Relaxed crystal structures

LaSc2Ge3 (P63/mmc), relaxed in r2SCAN:
{"group": "P6_3/mmc", "cell": {"a": 6.209, "c": 8.459}, "sites": [["La", "2b", 0, 0, 0.25], ["Sc", "4f", "1/3", "2/3", 0.0269], ["Ge", "6h", 0.5214, 0.0428, 0.25]]}

LaSc2Ge3 (Cmcm), relaxed in r2SCAN:
{"group": "Cmcm", "cell": {"a": 4.258, "b": 10.632, "c": 11.624}, "sites": [["La", "4c", 0, 0.1561, 0.25], ["Sc", "8f", 0, 0.1241, 0.5864], ["Ge", "4c", 0, 0.4354, 0.25], ["Ge", "8f", 0, 0.4024, 0.5705]]}

LaSc2Ge3 (Cmcm), relaxed in r2SCAN:
{"group": "Cmcm", "cell": {"a": 4.192, "b": 32.014, "c": 3.879}, "sites": [["La", "4c", 0, 0.711, 0.25], ["Sc", "4c", 0, 0.042, 0.25], ["Sc", "4c", 0, 0.3861, 0.25], ["Ge", "4c", 0, 0.4719, 0.25], ["Ge", "4c", 0, 0.1276, 0.25], ["Ge", "4c", 0, 0.8195, 0.25]]}

LaSc2Ge3 (Pnma), relaxed in r2SCAN:
{"group": "Pnma", "cell": {"a": 11.468, "b": 4.071, "c": 11.511}, "sites": [["La", "4c", 0.3712, 0.25, 0.4343], ["Sc", "4c", 0.0554, 0.25, 0.3806], ["Sc", "4c", 0.1782, 0.25, 0.6711], ["Ge", "4c", 0.1526, 0.25, 0.1495], ["Ge", "4c", 0.4807, 0.25, 0.7024], ["Ge", "4c", 0.3411, 0.25, 0.0026]]}

LaSc2Ge3 (C2/m), relaxed in r2SCAN:
{"group": "C2/m", "cell": {"a": 12.636, "b": 4.267, "c": 9.889, "beta": 102.31}, "sites": [["La", "4i", 0.4762, 0, 0.1589], ["Sc", "4i", 0.7558, 0, 0.1867], ["Sc", "4i", 0.6331, 0, 0.5011], ["Ge", "4i", 0.1385, 0, 0.0523], ["Ge", "4i", 0.1659, 0, 0.3194], ["Ge", "4i", 0.9591, 0, 0.3716]]}

LaSc2Ge3 (P-1), relaxed in r2SCAN:
{"group": "P-1", "cell": {"a": 7.295, "b": 14.234, "c": 7.682, "alpha": 89.39, "beta": 90.66, "gamma": 88.09}, "sites": [["La", "2i", 0.0105, 0.1076, 0.1687], ["La", "2i", 0.0107, 0.4053, 0.1771], ["La", "2i", 0.4937, 0.1021, 0.319], ["Sc", "2i", 0.4874, 0.4029, 0.3368], ["Sc", "2i", 0.6372, 0.135, 0.8346], ["Sc", "2i", 0.6478, 0.3808, 0.8137], ["Sc", "2i", 0.1638, 0.1262, 0.6859], ["Sc", "2i", 0.1545, 0.3792, 0.6799], ["Sc", "2i", 0.8175, 0.2576, 0.5003], ["Ge", "2i", 0.3603, 0.2796, 0.018], ["Ge", "2i", 0.1805, 0.255, 0.41], ["Ge", "2i", 0.6979, 0.2637, 0.1351], ["Ge", "2i", 0.931, 0.2531, 0.8571], ["Ge", "2i", 0.457, 0.2564, 0.6035], ["Ge", "2i", 0.8382, 0.0432, 0.5376], ["Ge", "2i", 0.7907, 0.4606, 0.5295], ["Ge", "2i", 0.3309, 0.0252, 0.9553], ["Ge", "2i", 0.334, 0.4648, 0.9588]]}

LaSc2Ge3 (P21/c), relaxed in r2SCAN:
{"group": "P2_1/c", "cell": {"a": 10.804, "b": 7.99, "c": 6.771, "beta": 115.56}, "sites": [["La", "4e", 0.1753, 0.1811, 0.1193], ["Sc", "4e", 0.1692, 0.8196, 0.7933], ["Sc", "4e", 0.4652, 0.8204, 0.3131], ["Ge", "4e", 0.0396, 0.9534, 0.3522], ["Ge", "4e", 0.3171, 0.9488, 0.5355], ["Ge", "4e", 0.3769, 0.048, 0.9381]]}

LaScGe2 (Pnma), no spin, relaxed in r2SCAN:
{"group": "Pnma", "cell": {"a": 6.968, "b": 6.571, "c": 8.16}, "sites": [["La", "4c", 0.0005, 0.25, 0.179], ["Sc", "4c", 0.6731, 0.25, 0.8165], ["Ge", "8d", 0.3232, 0.0519, 0.9537]]}

LaSc2Ge3 (P21), relaxed in r2SCAN:
{"group": "P2_1", "cell": {"a": 7.256, "b": 14.266, "c": 7.654, "beta": 90.39}, "sites": [["La", "2a", 0.0187, 0.105, 0.1648], ["La", "2a", 0.0117, 0.403, 0.1755], ["La", "2a", 0.4946, 0.0984, 0.32], ["Sc", "2a", 0.5038, 0.4002, 0.3277], ["Sc", "2a", 0.6421, 0.1306, 0.8216], ["Sc", "2a", 0.6559, 0.3761, 0.8223], ["Sc", "2a", 0.1673, 0.1278, 0.6793], ["Sc", "2a", 0.165, 0.3805, 0.6807], ["Sc", "2a", 0.8264, 0.255, 0.4989], ["Ge", "2a", 0.3567, 0.2669, 0.0163], ["Ge", "2a", 0.1909, 0.257, 0.4027], ["Ge", "2a", 0.7025, 0.2555, 0.1307], ["Ge", "2a", 0.9398, 0.2528, 0.856], ["Ge", "2a", 0.4634, 0.257, 0.6017], ["Ge", "2a", 0.8256, 0.0461, 0.5369], ["Ge", "2a", 0.819, 0.4587, 0.5329], ["Ge", "2a", 0.3365, 0.0236, 0.9383], ["Ge", "2a", 0.3419, 0.4645, 0.9701]]}

LaSc2Ge3 (Pnma), relaxed in r2SCAN:
{"group": "Pnma", "cell": {"a": 7.929, "b": 11.668, "c": 5.701}, "sites": [["La", "4c", 0.1764, 0.25, 0.1145], ["Sc", "8d", 0.1811, 0.5827, 0.1216], ["Ge", "4c", 0.036, 0.25, 0.6317], ["Ge", "8d", 0.0476, 0.5722, 0.6543]]}

LaSc2Ge3 (P-1), relaxed in r2SCAN:
{"group": "P-1", "cell": {"a": 7.318, "b": 14.317, "c": 7.594, "alpha": 88.97, "beta": 90.14, "gamma": 90.27}, "sites": [["La", "2i", 0.0178, 0.1006, 0.177], ["Sc", "2i", -0.0001, 0.4088, 0.1967], ["La", "2i", 0.4887, 0.1084, 0.3157], ["La", "2i", 0.493, 0.4059, 0.3097], ["Sc", "2i", 0.6426, 0.1325, 0.8346], ["Sc", "2i", 0.6449, 0.3796, 0.8414], ["Sc", "2i", 0.155, 0.1218, 0.672], ["Sc", "2i", 0.1457, 0.3828, 0.6692], ["Sc", "2i", 0.8182, 0.2541, 0.5086], ["Ge", "2i", 0.3065, 0.2698, -0.0266], ["Ge", "2i", 0.1751, 0.259, 0.3999], ["Ge", "2i", 0.7444, 0.2624, 0.1377], ["Ge", "2i", 0.95, 0.251, 0.8678], ["Ge", "2i", 0.4465, 0.2564, 0.6234], ["Ge", "2i", 0.8097, 0.0492, 0.544], ["Ge", "2i", 0.8189, 0.4569, 0.5437], ["Ge", "2i", 0.3324, 0.0241, 0.9469], ["Ge", "2i", 0.2761, 0.4623, 0.9596]]}

LaSc2Ge3 (Cm), relaxed in r2SCAN:
{"group": "Im", "cell": {"a": 10.635, "b": 10.721, "c": 16.15, "beta": 89.05}, "sites": [["La", "2a", 0, 0, 0.163], ["La", "2a", -0.0077, 0, 0.83], ["La", "4b", 0.3143, 0.3202, -0.002], ["La", "4b", 0.6742, 0.3233, -0.0126], ["La", "2a", 0.7303, 0, 0.3029], ["Ge", "2a", 0.2365, 0, 0.2883], ["Sc", "2a", 0.2516, 0, 0.6876], ["Sc", "2a", 0.7376, 0, 0.6919], ["Sc", "4b", -0.0067, 0.2609, 0.2963], ["Sc", "4b", -0.0025, 0.2544, 0.6892], ["Sc", "2a", 0.309, 0, 0.1055], ["Sc", "2a", 0.6743, 0, 0.0972], ["Sc", "2a", 0.3161, 0, 0.8924], ["Sc", "2a", 0.6696, 0, 0.8917], ["Sc", "4b", -0.0032, 0.321, 0.1001], ["Sc", "4b", -0.0215, 0.3266, 0.8904], ["Ge", "4b", 0.2084, 0.2263, 0.1722], ["Ge", "4b", 0.7789, 0.2172, 0.172], ["Ge", "4b", 0.2022, 0.2066, 0.8153], ["Ge", "4b", 0.7797, 0.2043, 0.8112], ["Ge", "2a", 0.3784, 0, 0.5126], ["Ge", "2a", 0.6063, 0, 0.4899], ["Ge", "4b", -0.0071, 0.3857, 0.4987], ["Ge", "4b", 0.1134, 0.1199, -0.0066], ["Ge", "4b", 0.8737, 0.1212, -0.0022], ["Ge", "2a", -0.0022, 0, 0.3672], ["Ge", "2a", -0.0039, 0, 0.6239], ["Ge", "2a", 0.474, 0, 0.2419], ["Ge", "2a", 0.4914, 0, 0.7467]]}

LaSc2Ge3 (C2/c), relaxed in r2SCAN:
{"group": "C2/c", "cell": {"a": 19.32, "b": 7.655, "c": 10.129, "beta": 132.73}, "sites": [["La", "8f", 0.2293, 0.2805, 0.1812], ["Sc", "8f", 0.1092, 0.8682, 0.8234], ["Sc", "8f", 0.0452, 0.3175, 0.6418], ["Ge", "8f", 0.2032, 0.5247, 0.9137], ["Ge", "8f", 0.0727, 0.5623, 0.9183], ["Ge", "8f", 0.0738, 1.0153, 0.0243]]}

La3Sc7Ge8 (P-1), no spin, relaxed in r2SCAN:
{"group": "P-1", "cell": {"a": 7.388, "b": 14.203, "c": 7.598, "alpha": 90.06, "beta": 91.09, "gamma": 89.43}, "sites": [["La", "2i", -0.0009, 0.1013, 0.1742], ["La", "2i", -0.0001, 0.4084, 0.1834], ["La", "2i", 0.4997, 0.096, 0.3314], ["Sc", "2i", 0.4879, 0.4003, 0.3268], ["Sc", "2i", 0.6658, 0.1316, 0.8365], ["Sc", "2i", 0.6568, 0.3742, 0.832], ["Sc", "2i", 0.1624, 0.1271, 0.6678], ["Sc", "2i", 0.1648, 0.3816, 0.6598], ["Sc", "2i", 0.8207, 0.2565, 0.502], ["Sc", "2i", 0.3274, 0.2546, -0.0014], ["Ge", "2i", 0.1956, 0.2551, 0.3717], ["Ge", "2i", 0.6792, 0.2571, 0.144], ["Ge", "2i", 0.9703, 0.2565, 0.8602], ["Ge", "2i", 0.4581, 0.252, 0.6319], ["Ge", "2i", 0.8343, 0.0447, 0.5476], ["Ge", "2i", 0.7843, 0.4567, 0.5371], ["Ge", "2i", 0.3358, 0.0419, 0.9585], ["Ge", "2i", 0.3414, 0.4593, 0.967]]}

LaSc2Ge3 (P-1), relaxed in r2SCAN:
{"group": "P-1", "cell": {"a": 6.119, "b": 8.775, "c": 10.533, "alpha": 104.4, "beta": 99.76, "gamma": 99.61}, "sites": [["La", "2i", 0.0898, 0.0398, 0.3135], ["La", "2i", 0.1126, 0.3516, 0.102], ["Sc", "2i", 0.2641, 0.37, 0.6398], ["Sc", "2i", 0.2877, 0.7136, 0.4455], ["Sc", "2i", 0.4017, 0.8063, 0.7937], ["Sc", "2i", 0.4528, 0.7842, 0.1289], ["Ge", "2i", 0.0154, 0.6146, 0.6083], ["Ge", "2i", 0.0285, 0.6908, 0.1992], ["Ge", "2i", 0.2302, -0.0001, 0.9995], ["Ge", "2i", 0.36, 0.5245, 0.9053], ["Ge", "2i", 0.3861, 0.0404, 0.6081], ["Ge", "2i", 0.3974, 0.3873, 0.3873]]}
